Relaxed crystal structures

Mg3Ru2 (P4/mbm), relaxed in r2SCAN:
{"group": "P4/mbm", "cell": {"a": 7.022, "c": 3.487}, "sites": [["Mg", "2a", 0, 0, 0], ["Mg", "4h", 0.1711, 0.6711, 0.5], ["Ru", "4g", 0.3776, 0.8776, 0]]}

Ca2MgIr2 (P4/mbm), relaxed in r2SCAN:
{"group": "P4/mbm", "cell": {"a": 6.948, "c": 4.43}, "sites": [["Mg", "2a", 0, 0, 0], ["Ca", "4h", 0.1713, 0.6713, 0.5], ["Ir", "4g", 0.3731, 0.8731, 0]]}

Sc2MgCo2 (P4/mbm), relaxed in r2SCAN:
{"group": "P4/mbm", "cell": {"a": 7.127, "c": 3.428}, "sites": [["Mg", "2a", 0, 0, 0], ["Sc", "4h", 0.1672, 0.6672, 0.5], ["Co", "4g", 0.3764, 0.8764, 0]]}

Sc2Ru2In (P4/mbm), relaxed in r2SCAN:
{"group": "P4/mbm", "cell": {"a": 7.327, "c": 3.365}, "sites": [["In", "2a", 0, 0, 0], ["Sc", "4h", 0.1522, 0.6522, 0.5], ["Ru", "4g", 0.3521, 0.8521, 0]]}

Y2MgRh2 (P4/mbm), relaxed in PBEsol:
{"group": "P4/mbm", "cell": {"a": 7.461, "c": 3.688}, "sites": [["Mg", "2a", 0, 0, 0], ["Y", "4h", 0.1617, 0.6617, 0.5], ["Rh", "4g", 0.3613, 0.8613, 0]]}

Y2MgNi2 (P4/mbm), relaxed in PBEsol:
{"group": "P4/mbm", "cell": {"a": 7.266, "c": 3.699}, "sites": [["Mg", "2a", 0, 0, 0], ["Y", "4h", 0.1729, 0.6729, 0.5], ["Ni", "4g", 0.3805, 0.8805, 0]]}

Y2Ni2Cd (P4/mbm), relaxed in PBEsol:
{"group": "P4/mbm", "cell": {"a": 7.23, "c": 3.664}, "sites": [["Cd", "2a", 0, 0, 0], ["Y", "4h", 0.1773, 0.6773, 0.5], ["Ni", "4g", 0.3829, 0.8829, 0]]}

LiY2Rh2 (P4/mbm), relaxed in PBEsol:
{"group": "P4/mbm", "cell": {"a": 7.461, "c": 3.602}, "sites": [["Li", "2a", 0, 0, 0], ["Y", "4h", 0.1627, 0.6627, 0.5], ["Rh", "4g", 0.3636, 0.8636, 0]]}

LiTb2Ni2 (P4/mbm), relaxed in r2SCAN:
{"group": "P4/mbm", "cell": {"a": 7.312, "c": 3.672}, "sites": [["Li", "2a", 0, 0, 0], ["Tb", "4h", 0.1745, 0.6745, 0.5], ["Ni", "4g", 0.3829, 0.8829, 0]]}

LiSm2Ni2 (P4/mbm), relaxed in PBEsol:
{"group": "P4/mbm", "cell": {"a": 7.304, "c": 3.716}, "sites": [["Li", "2a", 0, 0, 0], ["Sm", "4h", 0.1746, 0.6746, 0.5], ["Ni", "4g", 0.3824, 0.8824, 0]]}

LiPr2Ni2 (Cmmm), relaxed in r2SCAN:
{"group": "Cmmm", "cell": {"a": 3.962, "b": 15.232, "c": 3.823}, "sites": [["Li", "2a", 0, 0, 0], ["Ni", "4i", 0, 0.2057, 0], ["Pr", "4j", 0, 0.3585, 0.5]]}

LiPr2Ni2 (Immm), relaxed in r2SCAN:
{"group": "Immm", "cell": {"a": 4.392, "b": 5.88, "c": 8.147}, "sites": [["Pr", "4i", 0, 0, 0.2864], ["Li", "2b", 0, 0.5, 0.5], ["Ni", "4g", 0, 0.3003, 0]]}
